Relaxed structures: P-6m2 InSe(0001) on R-3m KNdTe2(0001)

8 cells of InSe(0001) on 6 of KNdTe2(0001), with [1-210] along [1-100]; the film is strained by −1.1% and −1.1% in the plane and +0.9% along its normal. The learned potential PET-MAD placed the film on the substrate, for up to three pairs of terminations. DFT then relaxed up to 6 Å on each side of the interface, with the rest of the substrate held and the rest of the film rigid, and the same atoms of each slab alone.

The interface (64 In, 18 K, 18 Nd, 64 Se and 36 Te atoms), relaxed in r2SCAN+rVV10:
200
Lattice="-6.8934 -3.9799 0 6.8934 -11.9398 0 0 0 71.68" pbc="T T F"
K 2.275 -11.956 6.988
K -0.023 -7.976 6.988
K -2.321 -3.996 6.988
Te -0.024 -13.282 8.939
Te -2.321 -9.302 8.939
Te 2.321 -9.275 8.915
Te -4.619 -5.322 8.939
Te 0.023 -5.295 8.915
Te -2.275 -1.315 8.915
Nd 4.612 -10.608 10.747
Nd 2.315 -6.628 10.747
Nd 0.017 -2.648 10.747
Nd -0.019 -10.626 10.752
Nd -2.317 -6.646 10.752
Nd -4.615 -2.666 10.752
Te 2.298 -11.94 12.562
Te 0 -7.96 12.562
Te 4.596 -7.96 12.562
Te -2.298 -3.98 12.562
Te 2.298 -3.98 12.562
Te 0 0 12.562
K 0 -13.266 14.848
K -2.298 -9.287 14.848
K 2.298 -9.287 14.848
K -4.596 -5.307 14.848
K 0 -5.307 14.848
K -2.298 -1.327 14.848
Te 0 -10.613 17.134
Te 4.596 -10.613 17.134
Te -2.298 -6.633 17.134
Te 2.298 -6.633 17.134
Te -4.596 -2.653 17.134
Te 0 -2.653 17.134
Nd 2.298 -11.94 18.906
Nd 0 -7.96 18.906
Nd 4.596 -7.96 18.906
Nd -2.298 -3.98 18.906
Nd 2.298 -3.98 18.906
Nd 0 0 18.906
Te 0 -13.266 20.678
Te -2.298 -9.287 20.678
Te 2.298 -9.287 20.678
Te -4.596 -5.307 20.678
Te 0 -5.307 20.678
Te -2.298 -1.327 20.678
K 0 -10.613 22.964
K 4.596 -10.613 22.964
K -2.298 -6.633 22.964
K 2.298 -6.633 22.964
K -4.596 -2.653 22.964
K 0 -2.653 22.964
Te 2.298 -11.94 25.25
Te 0 -7.96 25.25
Te 4.596 -7.96 25.25
Te -2.298 -3.98 25.25
Te 2.298 -3.98 25.25
Te 0 0 25.25
Nd -0.022 -13.269 27.03
Nd 4.611 -13.25 27.044
Nd -2.314 -9.306 27.026
Nd -4.606 -5.309 27.017
Nd 0.022 -5.301 27.04
Nd 2.311 -9.278 27.053
Te 2.262 -14.589 28.79
Te -0.026 -10.623 28.808
Te 4.618 -10.598 28.812
Te -2.318 -6.668 28.778
Te 2.319 -6.621 28.814
Te 0.044 -2.628 28.789
K -2.284 -3.99 30.668
K 2.293 -11.917 30.845
K -0.006 -7.948 30.841
Se -2.369 -11.749 33.644
Se -5.813 -5.785 33.647
Se 1.075 -13.733 33.698
Se 4.519 -11.743 33.693
Se 1.074 -9.754 33.725
Se -2.364 -7.761 33.688
Se 1.068 -5.781 33.684
Se -2.378 -3.772 33.865
In -0.058 -15.757 34.981
In -0.109 -11.757 34.999
In -3.507 -9.779 34.973
In 3.4 -9.731 34.998
In -0.086 -7.743 35.029
In -3.565 -5.821 35.025
In -0.01 -3.773 35.024
In 3.338 -13.669 35.051
In -0.074 -15.726 37.779
In 3.37 -13.73 37.812
In -0.077 -11.745 37.787
In -3.52 -9.757 37.773
In 3.375 -9.753 37.786
In -0.074 -7.765 37.803
In -3.524 -5.781 37.799
In -0.067 -3.785 37.798
Se 1.075 -13.735 39.076
Se -2.372 -11.745 39.076
Se 4.522 -11.745 39.076
Se 1.075 -9.755 39.076
Se -2.372 -7.765 39.076
Se -5.818 -5.776 39.076
Se 1.075 -5.776 39.076
Se -2.372 -3.785 39.076
Se -0.073 -15.72 42.224
Se 3.374 -13.73 42.224
Se -0.073 -11.74 42.224
Se -3.52 -9.75 42.224
Se 3.374 -9.75 42.224
Se -0.073 -7.76 42.224
Se -3.52 -5.77 42.224
Se -0.073 -3.78 42.224
In -1.222 -13.73 43.517
In 2.225 -11.74 43.517
In -1.222 -9.751 43.517
In -4.669 -7.761 43.517
In 2.225 -7.76 43.517
In -1.222 -5.771 43.517
In -4.669 -3.781 43.517
In -1.222 -1.791 43.517
In -1.222 -13.734 46.304
In 2.225 -11.744 46.304
In -1.222 -9.754 46.304
In -4.669 -7.764 46.304
In 2.225 -7.764 46.304
In -1.222 -5.774 46.304
In -4.669 -3.784 46.304
In -1.222 -1.794 46.304
Se -0.073 -15.723 47.597
Se 3.374 -13.733 47.597
Se -0.073 -11.743 47.597
Se -3.519 -9.753 47.597
Se 3.374 -9.753 47.597
Se -0.073 -7.763 47.597
Se -3.519 -5.773 47.597
Se -0.073 -3.783 47.597
Se 1.075 -13.732 50.746
Se -2.372 -11.742 50.746
Se 4.522 -11.742 50.746
Se 1.075 -9.753 50.746
Se -2.372 -7.763 50.746
Se -5.818 -5.773 50.746
Se 1.075 -5.773 50.746
Se -2.372 -3.783 50.746
In -0.074 -15.723 52.038
In 3.373 -13.733 52.038
In -0.074 -11.743 52.038
In -3.521 -9.753 52.038
In 3.373 -9.753 52.038
In -0.074 -7.763 52.038
In -3.521 -5.773 52.038
In -0.074 -3.783 52.038
In -0.074 -15.726 54.825
In 3.373 -13.736 54.825
In -0.074 -11.746 54.825
In -3.521 -9.756 54.825
In 3.373 -9.756 54.825
In -0.074 -7.766 54.825
In -3.521 -5.776 54.825
In -0.074 -3.786 54.825
Se 1.075 -13.735 56.116
Se -2.372 -11.745 56.116
Se 4.522 -11.745 56.116
Se 1.075 -9.755 56.116
Se -2.372 -7.765 56.116
Se -5.818 -5.776 56.116
Se 1.075 -5.776 56.116
Se -2.372 -3.785 56.116
Se -0.073 -15.72 59.264
Se 3.374 -13.73 59.264
Se -0.073 -11.74 59.264
Se -3.52 -9.75 59.264
Se 3.374 -9.75 59.264
Se -0.073 -7.76 59.264
Se -3.52 -5.77 59.264
Se -0.073 -3.78 59.264
In -1.222 -13.73 60.558
In 2.225 -11.74 60.558
In -1.222 -9.751 60.558
In -4.669 -7.761 60.558
In 2.225 -7.76 60.558
In -1.222 -5.771 60.558
In -4.669 -3.781 60.558
In -1.222 -1.791 60.558
In -1.213 -13.737 63.349
In 2.234 -11.747 63.349
In -1.213 -9.757 63.349
In -4.659 -7.767 63.349
In 2.234 -7.767 63.349
In -1.213 -5.777 63.349
In -4.659 -3.787 63.349
In -1.213 -1.797 63.349
Se -0.063 -15.728 64.642
Se 3.384 -13.738 64.642
Se -0.063 -11.748 64.642
Se -3.51 -9.758 64.642
Se 3.384 -9.758 64.642
Se -0.063 -7.768 64.642
Se -3.51 -5.778 64.642
Se -0.063 -3.788 64.642

The strained slab of P-6m2 InSe(0001) alone (64 In and 64 Se atoms), relaxed in r2SCAN+rVV10:
128
Lattice="-6.8934 -3.9799 0 6.8934 -11.9398 0 0 0 44.8" pbc="T T F"
Se 1.075 -13.726 6.928
Se -2.371 -11.737 6.928
Se 4.519 -11.736 6.928
Se 1.075 -9.747 6.929
Se -2.371 -7.756 6.93
Se -5.82 -5.764 6.928
Se 1.075 -5.766 6.93
Se -2.373 -3.776 6.929
In -0.076 -15.715 8.224
In 3.371 -13.726 8.224
In -0.075 -11.737 8.224
In -3.521 -9.746 8.224
In 3.372 -9.746 8.225
In -0.074 -7.757 8.225
In -3.523 -5.766 8.224
In -0.075 -3.775 8.224
In -0.082 -15.712 11.016
In 3.365 -13.721 11.015
In -0.082 -11.732 11.016
In -3.528 -9.742 11.016
In 3.365 -9.741 11.016
In -0.082 -7.751 11.016
In -3.529 -5.762 11.015
In -0.081 -3.771 11.015
Se 1.067 -13.721 12.306
Se -2.38 -11.731 12.306
Se 4.513 -11.731 12.306
Se 1.067 -9.741 12.306
Se -2.38 -7.751 12.306
Se -5.827 -5.761 12.306
Se 1.067 -5.761 12.306
Se -2.38 -3.771 12.306
Se -0.081 -15.706 15.453
Se 3.365 -13.716 15.453
Se -0.081 -11.726 15.453
Se -3.528 -9.736 15.453
Se 3.365 -9.736 15.453
Se -0.081 -7.746 15.453
Se -3.528 -5.756 15.453
Se -0.081 -3.766 15.453
In -1.23 -13.716 16.747
In 2.217 -11.726 16.747
In -1.23 -9.736 16.747
In -4.677 -7.746 16.747
In 2.217 -7.746 16.747
In -1.23 -5.756 16.747
In -4.677 -3.766 16.747
In -1.23 -1.776 16.747
In -1.23 -13.719 19.534
In 2.217 -11.729 19.534
In -1.23 -9.739 19.534
In -4.677 -7.75 19.534
In 2.217 -7.75 19.534
In -1.23 -5.76 19.534
In -4.677 -3.77 19.534
In -1.23 -1.78 19.534
Se -0.081 -15.709 20.827
Se 3.366 -13.719 20.827
Se -0.081 -11.729 20.827
Se -3.527 -9.739 20.827
Se 3.366 -9.739 20.827
Se -0.081 -7.749 20.827
Se -3.528 -5.759 20.827
Se -0.081 -3.769 20.827
Se 1.067 -13.718 23.976
Se -2.38 -11.728 23.976
Se 4.513 -11.728 23.976
Se 1.067 -9.738 23.976
Se -2.38 -7.748 23.976
Se -5.827 -5.758 23.976
Se 1.067 -5.758 23.976
Se -2.38 -3.768 23.976
In -0.082 -15.708 25.268
In 3.364 -13.718 25.268
In -0.082 -11.728 25.268
In -3.529 -9.738 25.268
In 3.364 -9.738 25.268
In -0.082 -7.748 25.268
In -3.529 -5.758 25.268
In -0.082 -3.768 25.268
In -0.082 -15.711 28.055
In 3.364 -13.721 28.055
In -0.082 -11.731 28.055
In -3.529 -9.741 28.055
In 3.364 -9.741 28.055
In -0.082 -7.751 28.055
In -3.529 -5.761 28.055
In -0.082 -3.772 28.055
Se 1.067 -13.721 29.346
Se -2.38 -11.731 29.346
Se 4.513 -11.731 29.346
Se 1.067 -9.741 29.346
Se -2.38 -7.751 29.346
Se -5.827 -5.761 29.346
Se 1.067 -5.761 29.346
Se -2.38 -3.771 29.346
Se -0.081 -15.706 32.494
Se 3.365 -13.716 32.494
Se -0.081 -11.726 32.494
Se -3.528 -9.736 32.494
Se 3.365 -9.736 32.494
Se -0.081 -7.746 32.494
Se -3.528 -5.756 32.494
Se -0.081 -3.766 32.494
In -1.23 -13.716 33.788
In 2.217 -11.726 33.788
In -1.23 -9.736 33.788
In -4.677 -7.746 33.788
In 2.217 -7.746 33.788
In -1.23 -5.756 33.788
In -4.677 -3.766 33.788
In -1.23 -1.776 33.788
In -1.221 -13.722 36.579
In 2.226 -11.732 36.579
In -1.221 -9.742 36.579
In -4.668 -7.752 36.579
In 2.226 -7.752 36.579
In -1.221 -5.762 36.579
In -4.668 -3.772 36.579
In -1.221 -1.782 36.579
Se -0.071 -15.713 37.872
Se 3.375 -13.723 37.872
Se -0.071 -11.733 37.872
Se -3.518 -9.744 37.872
Se 3.375 -9.744 37.872
Se -0.071 -7.754 37.872
Se -3.518 -5.764 37.872
Se -0.071 -3.774 37.872
